Relaxed structures from a DFT study of the etch step *Zn + *OH + HCl(g) → *Zn-Cl + H2O(g) (HCl turning OH into H2O, with its Cl going to Zn) on amorphous InGaZnO4 with 6.9 OH per nm²

They can include metastable forms and reference structures, such as a clean host or a free molecule. Learned potentials proposed many of the starting structures, and made any amorphous part.

A slab (ClGa12H13In12O54Zn12), relaxed in r2SCAN+rVV10 with the first 49 atoms held:
104
Lattice="10.829 0 0 0.3179 10.7511 0 0 0 27.5" pbc="T T F"
H 6.159 1.301 6.038
H 9.985 6.903 6
O 6.706 1.677 6.732
H 1.831 8.44 6.737
O 10.09 6.826 6.95
O 8.868 9.608 7.05
H 6.772 5.285 7.134
O 2.513 8.651 7.381
H 3.297 10.146 7.561
Zn 3.717 7.121 7.902
Zn 6.086 3.032 8.03
O 6.423 4.947 7.963
O 2.601 5.678 8.016
In 7.698 0.346 8.124
Zn 0.766 6.134 8.088
Ga 9.493 8.29 8.071
O 3.888 10.652 8.162
O 5.386 7.717 8.442
O 4.489 2.702 9.114
O 0.259 7.92 9.051
O 1.716 3.176 9.243
Zn 1.709 9.127 9.236
Ga 4.83 9.322 9.173
O 7.258 2.042 9.269
In 2.622 1.39 9.402
H 9.552 5.044 9.396
O 10.501 5.272 9.447
O 6.345 10.305 9.376
O 8.415 7.617 9.45
In 3.377 4.463 9.578
In 6.727 6.307 9.645
O 9.246 10.389 9.787
O 0.994 0.127 9.881
O 3.435 8.629 10.243
In 5.629 1.426 10.6
O 8.09 4.944 10.619
O 4.987 5.459 10.582
Ga 10.218 0.599 10.681
O 9.913 2.411 10.734
Zn 8.079 2.971 10.749
In 10.23 7.105 10.838
In 7.68 9.351 10.783
In 0.573 3.853 10.89
O 3.678 0.929 11.12
O 2.184 5.177 11.183
Zn 4.381 7.154 11.381
O 6.287 7.765 11.385
O 6.467 2.804 11.964
Zn 2.419 8.977 11.968
O 0.565 8.502 11.889
O 6.592 0.083 11.962
O 1.535 2.361 12.122
O 10.405 5.543 12.215
Zn 5.682 4.577 12.282
Ga 8.68 4.988 12.432
O 8.771 8.32 12.44
O 9.965 0.343 12.523
Ga 2.884 1.188 12.86
O 3.291 7.32 12.901
Ga 7.118 7.554 13.091
Ga 10.273 9.341 13.079
O 8.919 3.31 13.183
O 7.187 5.723 13.217
In 2.298 5.441 13.275
O 3.032 10.111 13.326
In 10.75 2.173 13.45
In 6.505 1.223 13.611
O 4.261 4.622 13.646
O 4.428 1.657 13.883
O 5.991 8.521 14.145
Zn 4.09 8.612 14.156
O 1.621 1.333 14.46
O 0.97 4.067 14.531
Ga 4.741 3.255 14.741
O 1.309 6.601 14.84
O 10.779 9.63 14.844
O 6.595 2.925 15
Ga 8.39 3.336 14.977
O 7.712 10.732 15.053
Zn 1.898 10.298 15.208
H 1.86 7.266 15.307
O 9.709 2.082 15.415
O 8.321 7.88 15.45
O 9.107 4.9 15.566
Ga 6.958 9.147 15.61
Zn 9.171 0.299 15.723
O 2.923 8.703 15.749
Ga 0.199 5.339 15.751
In 1.566 2.581 16.083
Zn 10.245 8.368 16.166
O 3.652 3.235 16.267
Ga 8.462 6.365 16.499
H 3.468 8.832 16.538
H 3.705 4.028 16.811
O 10.28 6.658 16.942
O 1.497 0.711 17.008
O 5.858 9.086 17.035
O 0.988 4.286 17.182
H 6.042 8.266 17.515
O 7.027 6.214 17.567
H 0.852 0.504 17.693
Cl 9.727 10.036 17.778
H 0.548 4.335 18.035
H 7.181 5.696 18.361

A slab (ClGa12H13In12O54Zn12), relaxed in r2SCAN+rVV10 with the first 49 atoms held:
104
Lattice="10.829 0 0 0.3179 10.7511 0 0 0 27.5" pbc="T T F"
H 6.16 1.3 6.04
H 9.98 6.9 6
O 6.71 1.68 6.73
H 1.83 8.44 6.74
O 10.09 6.83 6.95
O 8.87 9.61 7.05
H 6.77 5.29 7.13
O 2.51 8.65 7.38
H 3.3 10.15 7.56
Zn 3.72 7.12 7.9
Zn 6.09 3.03 8.03
O 6.42 4.95 7.96
O 2.6 5.68 8.02
In 7.7 0.35 8.12
Zn 0.77 6.13 8.09
Ga 9.49 8.29 8.07
O 3.89 10.65 8.16
O 5.39 7.72 8.44
O 0.26 7.92 9.05
O 4.49 2.7 9.11
O 1.72 3.18 9.24
Zn 1.71 9.13 9.24
Ga 4.83 9.32 9.17
O 7.26 2.04 9.27
In 2.62 1.39 9.4
H 9.55 5.04 9.4
O 10.5 5.27 9.45
O 8.42 7.62 9.45
O 6.35 10.31 9.38
In 3.38 4.46 9.58
In 6.73 6.31 9.65
O 9.25 10.39 9.79
O 0.99 0.13 9.88
O 3.44 8.63 10.24
In 5.63 1.43 10.6
O 8.09 4.94 10.62
O 4.99 5.46 10.58
Ga 10.22 0.6 10.68
O 9.91 2.41 10.73
Zn 8.08 2.97 10.75
In 10.23 7.1 10.84
In 7.68 9.35 10.78
In 0.57 3.85 10.89
O 3.68 0.93 11.12
O 2.18 5.18 11.18
Zn 4.38 7.15 11.38
O 6.29 7.77 11.38
O 6.47 2.8 11.96
Zn 2.42 8.98 11.97
O 0.569 8.498 11.89
O 6.583 0.074 11.968
O 1.536 2.357 12.118
O 10.403 5.537 12.217
Zn 5.682 4.575 12.282
Ga 8.681 4.977 12.436
O 8.774 8.321 12.43
O 9.971 0.344 12.524
Ga 2.891 1.193 12.86
O 3.292 7.32 12.9
Ga 7.127 7.548 13.09
Ga 10.276 9.34 13.075
O 8.913 3.292 13.178
O 7.183 5.716 13.208
In 2.295 5.44 13.274
O 3.037 10.113 13.329
In 10.756 2.176 13.449
In 6.514 1.239 13.6
O 4.259 4.618 13.643
O 4.435 1.663 13.881
O 5.988 8.492 14.167
Zn 4.09 8.612 14.15
O 1.63 1.34 14.463
O 0.979 4.071 14.526
Ga 4.745 3.26 14.747
O 1.293 6.61 14.829
O 10.793 9.636 14.839
O 7.419 0.004 15.043
O 6.598 2.924 14.996
Ga 8.393 3.334 14.979
Zn 1.905 10.304 15.204
H 1.852 7.266 15.297
O 9.726 2.094 15.421
O 8.36 7.884 15.366
O 9.111 4.909 15.515
Ga 7.013 9.152 15.561
Zn 9.204 0.305 15.712
Ga 0.187 5.342 15.742
O 2.915 8.694 15.742
In 1.563 2.592 16.085
Zn 10.255 8.349 16.132
O 3.657 3.218 16.272
Ga 8.426 6.359 16.446
H 3.423 8.787 16.558
H 3.769 3.964 16.872
O 10.246 6.653 16.925
O 1.496 0.714 17.008
O 5.969 8.973 17.033
O 0.96 4.287 17.179
O 6.971 6.053 17.425
H 6.49 6.889 17.527
H 0.858 0.509 17.7
H 6.199 9.588 17.736
Cl 9.678 10.021 17.761
H 0.492 4.325 18.018

A slab (ClGa12H13In12O54Zn12), relaxed in r2SCAN+rVV10 with the first 49 atoms held:
104
Lattice="10.829 0 0 0.3179 10.7511 0 0 0 27.5" pbc="T T F"
H 6.16 1.3 6.04
H 9.98 6.9 6
O 6.71 1.68 6.73
H 1.83 8.44 6.74
O 10.09 6.83 6.95
O 8.87 9.61 7.05
H 6.77 5.29 7.13
O 2.51 8.65 7.38
H 3.3 10.15 7.56
Zn 3.72 7.12 7.9
Zn 6.09 3.03 8.03
O 6.42 4.95 7.96
O 2.6 5.68 8.02
In 7.7 0.35 8.12
Zn 0.77 6.13 8.09
Ga 9.49 8.29 8.07
O 3.89 10.65 8.16
O 5.39 7.72 8.44
O 0.26 7.92 9.05
O 4.49 2.7 9.11
O 1.72 3.18 9.24
Zn 1.71 9.13 9.24
Ga 4.83 9.32 9.17
O 7.26 2.04 9.27
In 2.62 1.39 9.4
H 9.55 5.04 9.4
O 10.5 5.27 9.45
O 8.42 7.62 9.45
O 6.35 10.31 9.38
In 3.38 4.46 9.58
In 6.73 6.31 9.65
O 9.25 10.39 9.79
O 0.99 0.13 9.88
O 3.44 8.63 10.24
In 5.63 1.43 10.6
O 8.09 4.94 10.62
O 4.99 5.46 10.58
Ga 10.22 0.6 10.68
O 9.91 2.41 10.73
Zn 8.08 2.97 10.75
In 10.23 7.1 10.84
In 7.68 9.35 10.78
In 0.57 3.85 10.89
O 3.68 0.93 11.12
O 2.18 5.18 11.18
Zn 4.38 7.15 11.38
O 6.29 7.77 11.38
O 6.47 2.8 11.96
Zn 2.42 8.98 11.97
O 0.579 8.494 11.884
O 6.575 0.074 11.961
O 1.54 2.355 12.109
O 10.399 5.526 12.212
Zn 5.682 4.58 12.287
Ga 8.676 4.972 12.438
O 8.794 8.323 12.4
O 9.991 0.339 12.523
Ga 2.898 1.204 12.862
O 3.308 7.326 12.916
Ga 7.167 7.558 13.113
Ga 10.289 9.332 13.08
O 8.898 3.275 13.168
O 7.178 5.721 13.201
In 2.298 5.427 13.263
In 10.755 2.177 13.437
O 3.015 10.109 13.36
In 6.537 1.258 13.581
O 4.25 4.6 13.642
O 4.448 1.647 13.878
Zn 4.145 8.651 14.08
O 6.025 8.557 14.165
O 1.659 1.378 14.46
O 0.963 4.076 14.506
O 1.218 6.623 14.733
Ga 4.729 3.243 14.755
O 10.833 9.621 14.828
O 7.493 0.041 14.981
O 6.588 2.931 15.005
Ga 8.384 3.328 14.972
H 1.774 7.237 15.24
O 8.377 7.855 15.213
Zn 1.847 10.345 15.173
O 9.746 2.125 15.429
O 9.098 4.919 15.46
Ga 7.116 9.189 15.522
Ga 10.98 5.362 15.696
Zn 9.246 0.34 15.774
In 1.496 2.62 16.088
Zn 10.229 8.409 16.198
Cl 3.161 8.686 16.208
O 3.619 3.201 16.268
Ga 8.41 6.378 16.363
H 3.744 3.939 16.874
O 10.215 6.671 16.888
O 1.288 0.744 16.975
O 0.948 4.35 17.152
O 6.636 9.048 17.263
O 9.732 9.955 17.328
O 6.966 6.074 17.355
H 5.812 9.49 17.487
H 6.579 6.937 17.566
H 0.653 0.527 17.667
H 8.917 9.827 17.83
H 0.488 4.428 17.993

A slab (ClGa12H13In12O54Zn12), relaxed in r2SCAN+rVV10 with the first 49 atoms held:
104
Lattice="10.829 0 0 0.3179 10.7511 0 0 0 27.5" pbc="T T F"
H 6.159 1.301 6.038
H 9.985 6.903 6
O 6.706 1.677 6.732
H 1.831 8.44 6.737
O 10.09 6.826 6.95
O 8.868 9.608 7.05
H 6.772 5.285 7.134
O 2.513 8.651 7.381
H 3.297 10.146 7.561
Zn 3.717 7.121 7.902
Zn 6.086 3.032 8.03
O 6.423 4.947 7.963
O 2.601 5.678 8.016
In 7.698 0.346 8.124
Zn 0.766 6.134 8.088
Ga 9.493 8.29 8.071
O 3.888 10.652 8.162
O 5.386 7.717 8.442
O 4.489 2.702 9.114
O 0.259 7.92 9.051
O 1.716 3.176 9.243
Zn 1.709 9.127 9.236
Ga 4.83 9.322 9.173
O 7.258 2.042 9.269
In 2.622 1.39 9.402
H 9.552 5.044 9.396
O 10.501 5.272 9.447
O 6.345 10.305 9.376
O 8.415 7.617 9.45
In 3.377 4.463 9.578
In 6.727 6.307 9.645
O 9.246 10.389 9.787
O 0.994 0.127 9.881
O 3.435 8.629 10.243
In 5.629 1.426 10.6
O 8.09 4.944 10.619
O 4.987 5.459 10.582
Ga 10.218 0.599 10.681
O 9.913 2.411 10.734
Zn 8.079 2.971 10.749
In 10.23 7.105 10.838
In 7.68 9.351 10.783
In 0.573 3.853 10.89
O 3.678 0.929 11.12
O 2.184 5.177 11.183
Zn 4.381 7.154 11.381
O 6.287 7.765 11.385
O 6.467 2.804 11.964
Zn 2.419 8.977 11.968
O 0.568 8.502 11.891
O 6.583 0.082 11.964
O 1.535 2.363 12.176
O 10.407 5.536 12.214
Zn 5.689 4.591 12.272
Ga 8.682 4.98 12.435
O 8.777 8.326 12.402
O 9.989 0.346 12.523
Ga 2.895 1.217 12.855
O 3.28 7.334 12.899
Ga 7.149 7.558 13.132
Ga 10.259 9.341 13.072
O 8.911 3.284 13.159
O 7.178 5.717 13.201
In 2.279 5.451 13.27
O 3.005 10.141 13.319
In 10.748 2.166 13.495
In 6.497 1.256 13.59
O 4.249 4.643 13.621
O 4.412 1.69 13.891
O 5.957 8.564 14.125
Zn 4.076 8.608 14.152
O 0.976 4.081 14.53
O 1.594 1.335 14.587
Ga 4.749 3.301 14.731
O 1.248 6.63 14.79
O 10.766 9.633 14.829
O 7.393 0.056 15.045
O 6.581 2.945 14.991
Ga 8.372 3.336 14.953
Zn 1.842 10.237 15.029
O 8.27 7.842 15.178
H 1.791 7.293 15.264
O 9.683 2.107 15.432
O 9.093 4.923 15.44
Ga 7.016 9.187 15.511
Ga 10.976 5.379 15.716
O 2.859 8.705 15.716
Zn 9.163 0.353 15.828
In 1.614 2.69 16.121
Zn 10.177 8.395 16.161
O 3.7 3.298 16.277
Ga 8.358 6.365 16.328
H 3.28 8.807 16.576
H 3.851 4.031 16.883
O 10.148 6.679 16.879
O 6.177 8.985 17.107
O 0.971 4.408 17.163
O 6.896 6.048 17.296
O 9.581 9.877 17.289
H 6.469 6.892 17.505
H 6.019 9.811 17.572
Cl 1.456 0.827 17.663
H 8.869 9.772 17.924
H 0.513 4.427 18.008
